Relaxed crystal structures

Y6In2N (Fm-3m), relaxed in r2SCAN+rVV10:
{"group": "Fm-3m", "cell": {"a": 9.678}, "sites": [["Y", "24e", 0.2442, 0, 0], ["In", "8c", 0.25, 0.25, 0.25], ["N", "4a", 0, 0, 0]]}

InW3Te3 (P63/m), relaxed in r2SCAN+rVV10:
{"group": "P6_3/m", "cell": {"a": 9.551, "c": 4.545}, "sites": [["W", "6h", 0.1721, 0.1442, 0.25], ["Te", "6h", 0.0619, 0.3733, 0.25], ["In", "2d", "2/3", "1/3", 0.25]]}

CsInB2N2 (P-6m2), relaxed in r2SCAN+rVV10:
{"group": "P-6m2", "cell": {"a": 5.013, "c": 12.135}, "sites": [["Cs", "2g", 0, 0, 0.2802], ["In", "1d", "1/3", "2/3", 0.5], ["In", "1f", "2/3", "1/3", 0.5], ["B", "1e", "2/3", "1/3", 0], ["B", "3j", 0.1668, 0.8332, 0], ["N", "1c", "1/3", "2/3", 0], ["N", "3j", 0.8336, 0.1664, 0]]}

Cs3In2B4N4 (P3m1), relaxed in r2SCAN+rVV10:
{"group": "P3m1", "cell": {"a": 5.014, "c": 17.19}, "sites": [["Cs", "1a", 0, 0, 0.201], ["Cs", "1a", 0, 0, 0.5162], ["Cs", "1c", "2/3", "1/3", 0.7907], ["In", "1b", "1/3", "2/3", 0.3557], ["In", "1c", "2/3", "1/3", 0.3549], ["B", "1c", "2/3", "1/3", 0.0058], ["B", "3d", 0.1667, 0.8333, 0.0025], ["N", "1b", "1/3", "2/3", 0.0037], ["N", "3d", 0.8333, 0.1667, 0.0036]]}

CsInB2N2 (P-6m2), relaxed in r2SCAN+rVV10:
{"group": "P-6m2", "cell": {"a": 5.004, "c": 26.368}, "sites": [["Cs", "1a", 0, 0, 0], ["Cs", "2g", 0, 0, 0.284], ["Cs", "1b", 0, 0, 0.5], ["In", "2h", "1/3", "2/3", 0.3846], ["In", "2i", "2/3", "1/3", 0.3844], ["B", "2i", "2/3", "1/3", 0.1529], ["B", "6n", 0.1669, 0.8331, 0.153], ["N", "2h", "1/3", "2/3", 0.1535], ["N", "6n", 0.8335, 0.1665, 0.1532]]}

CsInB2N2 (P-6m2), no spin, relaxed in r2SCAN+rVV10:
{"group": "P-6m2", "cell": {"a": 5.008, "c": 24.971}, "sites": [["Cs", "1e", "2/3", "1/3", 0], ["Cs", "2g", 0, 0, 0.2732], ["Cs", "1b", 0, 0, 0.5], ["In", "2h", "1/3", "2/3", 0.3789], ["In", "2i", "2/3", "1/3", 0.3786], ["B", "2i", "2/3", "1/3", 0.1393], ["B", "6n", 0.1668, 0.8332, 0.1364], ["N", "2h", "1/3", "2/3", 0.1376], ["N", "6n", 0.8332, 0.1668, 0.1373]]}

CsInB2N2 (P-6m2), relaxed in r2SCAN+rVV10:
{"group": "P-6m2", "cell": {"a": 5.008, "c": 24.989}, "sites": [["Cs", "1e", "2/3", "1/3", 0], ["Cs", "2g", 0, 0, 0.2733], ["Cs", "1b", 0, 0, 0.5], ["In", "2h", "1/3", "2/3", 0.379], ["In", "2i", "2/3", "1/3", 0.3786], ["B", "2i", "2/3", "1/3", 0.1396], ["B", "6n", 0.1668, 0.8332, 0.1368], ["N", "2h", "1/3", "2/3", 0.1379], ["N", "6n", 0.8332, 0.1668, 0.1376]]}

Cs2BaIn4B4N4 (P-6m2), relaxed in r2SCAN+rVV10:
{"group": "P-6m2", "cell": {"a": 5.026, "c": 16.498}, "sites": [["Cs", "2g", 0, 0, 0.2032], ["Ba", "1b", 0, 0, 0.5], ["In", "2h", "1/3", "2/3", 0.3678], ["In", "2i", "2/3", "1/3", 0.3633], ["B", "1e", "2/3", "1/3", 0], ["B", "3j", 0.1668, 0.8332, 0], ["N", "1c", "1/3", "2/3", 0], ["N", "3j", 0.8336, 0.1664, 0]]}

Cs2KIn4B4N4 (P-6m2), relaxed in r2SCAN+rVV10:
{"group": "P-6m2", "cell": {"a": 5.043, "c": 15.659}, "sites": [["Cs", "2g", 0, 0, 0.2192], ["K", "1b", 0, 0, 0.5], ["In", "2h", "1/3", "2/3", 0.3894], ["In", "2i", "2/3", "1/3", 0.3883], ["B", "1e", "2/3", "1/3", 0], ["B", "3j", 0.1668, 0.8332, 0], ["N", "1c", "1/3", "2/3", 0], ["N", "3j", 0.8336, 0.1664, 0]]}

Cs3In4B4N4 (P-6m2), relaxed in r2SCAN+rVV10:
{"group": "P-6m2", "cell": {"a": 5.009, "c": 18.062}, "sites": [["Cs", "2g", 0, 0, 0.1872], ["Cs", "1b", 0, 0, 0.5], ["In", "2h", "1/3", "2/3", 0.3325], ["In", "2i", "2/3", "1/3", 0.3321], ["B", "1e", "2/3", "1/3", 0], ["B", "3j", 0.1668, 0.8332, 0], ["N", "1c", "1/3", "2/3", 0], ["N", "3j", 0.8335, 0.1665, 0]]}

CsInB2N2 (R-3m), relaxed in r2SCAN+rVV10:
{"group": "R-3m", "cell": {"a": 5.01, "c": 78.515}, "sites": [["Cs", "6c", 0, 0, 0.0637], ["Cs", "6c", 0, 0, 0.1326], ["In", "6c", 0, 0, 0.4308], ["In", "6c", 0, 0, 0.7639], ["B", "6c", 0, 0, 0.6876], ["B", "18h", 0.1667, 0.8333, 0.0206], ["N", "6c", 0, 0, 0.354], ["N", "18h", 0.8334, 0.1666, 0.0208]]}

CsInB2N2 (C2), relaxed in r2SCAN+rVV10:
{"group": "C2", "cell": {"a": 9.99, "b": 8.682, "c": 12.781, "beta": 102.22}, "sites": [["Cs", "4c", 0.0018, 0.4984, 0.3197], ["Cs", "4c", 0.0714, 0, 0.2655], ["In", "4c", 0.1519, 0.1673, 0.5504], ["In", "4c", 0.8483, 0.8298, 0.45], ["B", "2a", 0, 0.1757, 0], ["B", "2a", 0, 0.675, 0], ["B", "4c", 0.2501, 0.1755, -0.0003], ["B", "4c", 0.1251, 0.4254, -0.0001], ["B", "4c", 0.3745, 0.4251, -0.0003], ["N", "2a", 0, 0.8419, 0], ["N", "2a", 0, 0.342, 0], ["N", "4c", 0.2497, 0.3419, -0.0012], ["N", "4c", 0.1249, 0.0918, 0], ["N", "4c", 0.3754, 0.0918, 0.0014]]}
